Relaxed structures: P63/m Nb3Se4(11-20) on Fm-3m Cu(100)

1 cell of Nb3Se4(11-20) on 10 of Cu(100), with [0001] along [001]; the film is strained by +2.9% and +2.4% in the plane and −1.6% along its normal. The learned potential PET-MAD placed the film on the substrate, for up to three pairs of terminations. DFT then relaxed up to 6 Å on each side of the interface, with the rest of the substrate held and the rest of the film rigid, and the same atoms of each slab alone.

The interface (70 Cu, 18 Nb and 24 Se atoms), relaxed in r2SCAN+rVV10:
112
Lattice="2.5239 2.5239 0 -12.6197 12.6197 0 0 0 40.32" pbc="T T F"
Cu 0 2.523 6.893
Cu 2.524 2.523 6.893
Cu -2.524 5.047 6.893
Cu 0 5.047 6.893
Cu -5.048 7.571 6.893
Cu -2.524 7.571 6.893
Cu -7.572 10.095 6.893
Cu -5.048 10.095 6.893
Cu -10.096 12.618 6.893
Cu -7.572 12.618 6.893
Cu 1.261 1.261 8.611
Cu -1.263 3.784 8.611
Cu 1.261 3.784 8.611
Cu -3.787 6.308 8.611
Cu -1.263 6.308 8.611
Cu -6.311 8.832 8.611
Cu -3.787 8.832 8.611
Cu -8.834 11.356 8.611
Cu -6.311 11.356 8.611
Cu -8.834 13.88 8.611
Cu 0.001 0.001 10.389
Cu -2.523 2.525 10.389
Cu 0.001 2.525 10.389
Cu -5.047 5.049 10.389
Cu -2.523 5.049 10.389
Cu -7.571 7.573 10.389
Cu -5.047 7.573 10.389
Cu -10.095 10.097 10.389
Cu -7.571 10.097 10.389
Cu -10.095 12.62 10.389
Cu -1.262 1.262 12.143
Cu 1.262 1.262 12.143
Cu -3.786 3.786 12.143
Cu -1.262 3.786 12.143
Cu -6.31 6.31 12.143
Cu -3.786 6.31 12.143
Cu -8.834 8.834 12.143
Cu -6.31 8.834 12.143
Cu -11.358 11.358 12.143
Cu -8.834 11.358 12.143
Cu -0.005 0.005 13.933
Cu -2.484 2.484 13.887
Cu 0.03 2.494 13.924
Cu -2.499 5.022 13.891
Cu -5.084 7.606 13.906
Cu -2.538 7.583 13.892
Cu -10.113 10.113 13.934
Cu -7.595 10.119 13.932
Cu -5.078 10.125 13.912
Cu -10.117 12.64 13.946
Cu -1.193 3.718 15.644
Cu -3.8 6.319 15.555
Cu -1.221 6.267 15.604
Cu -8.851 8.851 15.74
Cu -6.343 8.865 15.711
Cu -3.834 8.879 15.682
Cu -8.867 11.393 15.732
Cu -8.889 13.936 15.733
Cu -1.232 1.232 15.764
Cu 1.214 1.31 15.799
Cu -2.518 7.555 17.244
Cu -2.449 4.972 17.309
Cu -2.512 2.512 17.401
Cu -5.1 7.619 17.445
Cu -10.174 12.699 17.446
Cu -10.114 10.116 17.452
Cu -7.585 10.109 17.465
Cu -5.058 10.102 17.528
Cu -0.034 2.559 17.697
Cu 2.429 2.619 17.736
Se -3.701 6.195 18.941
Nb -1.117 6.133 19.582
Se -9.932 12.405 19.705
Se -1.062 3.549 19.887
Nb -3.641 8.655 19.965
Nb 0.885 1.594 20.222
Se -6.229 8.716 20.374
Nb -9.103 14.102 21.421
Se -7.097 12.098 21.548
Se -2.269 7.283 21.718
Se 1.748 3.256 22.045
Nb -4.855 7.343 22.179
Nb -7.376 9.853 22.791
Se -4.73 9.733 23.445
Se -10.139 12.617 23.463
Nb -7.448 12.445 24.117
Se -3.922 6.434 24.542
Nb -10.044 15.052 24.779
Se -7.691 10.158 25.327
Se 0.044 2.436 25.402
Nb -5.662 8.128 25.435
Nb -2.909 7.945 26.388
Se -8.613 13.629 26.415
Se -0.875 5.906 26.496
Nb -11.145 13.634 27.04
Se -4.648 9.634 27.282
Nb -1.107 3.614 27.706
Se 1.599 3.419 28.395
Se -3.841 6.339 28.429
Nb -1.144 6.172 29.064
Se -10.15 12.645 29.421
Nb -3.779 8.794 29.676
Se -6.395 8.88 30.094
Se -1.374 3.875 30.279
Nb 0.762 1.735 30.412
Nb -9.12 14.139 31.212
Se -2.474 7.491 31.529
Nb -5.063 7.557 31.869
Se -7.307 12.328 32.191
Se 1.885 3.134 32.282
Nb -7.226 9.724 32.298
Se -4.882 9.895 33.466

The strained slab of P63/m Nb3Se4(11-20) alone (18 Nb and 24 Se atoms), relaxed in r2SCAN+rVV10:
42
Lattice="2.5239 2.5239 0 -12.6197 12.6197 0 0 0 28.8" pbc="T T F"
Se -3.653 6.134 6.846
Nb -1.309 6.314 8.003
Se -1.241 3.722 8.076
Se -10.484 12.959 8.06
Nb -3.485 8.483 8.437
Se -6.076 8.55 8.723
Nb 0.522 1.954 9.127
Nb -9.357 14.355 9.921
Se -7.207 12.202 10.001
Se -2.154 7.16 10.213
Nb -4.776 7.255 10.592
Se 1.546 3.454 10.909
Nb -7.448 9.918 11.242
Se -4.751 9.746 11.868
Se -10.197 12.671 11.92
Nb -7.487 12.478 12.587
Se -3.955 6.46 13.031
Nb -10.076 15.078 13.267
Se -7.723 10.184 13.816
Se 0.012 2.462 13.891
Nb -5.694 8.154 13.923
Nb -2.941 7.971 14.877
Se -8.646 13.655 14.903
Se -0.908 5.932 14.984
Nb -11.178 13.66 15.528
Se -4.681 9.66 15.77
Nb -1.14 3.64 16.194
Se 1.566 3.445 16.884
Se -3.873 6.365 16.918
Nb -1.177 6.198 17.553
Se -10.182 12.672 17.91
Nb -3.811 8.82 18.164
Se -6.427 8.906 18.582
Se -1.407 3.901 18.767
Nb 0.73 1.761 18.901
Nb -9.152 14.165 19.7
Se -2.507 7.517 20.017
Nb -5.096 7.583 20.358
Se -7.339 12.354 20.679
Se 1.853 3.16 20.77
Nb -7.259 9.75 20.786
Se -4.915 9.921 21.954
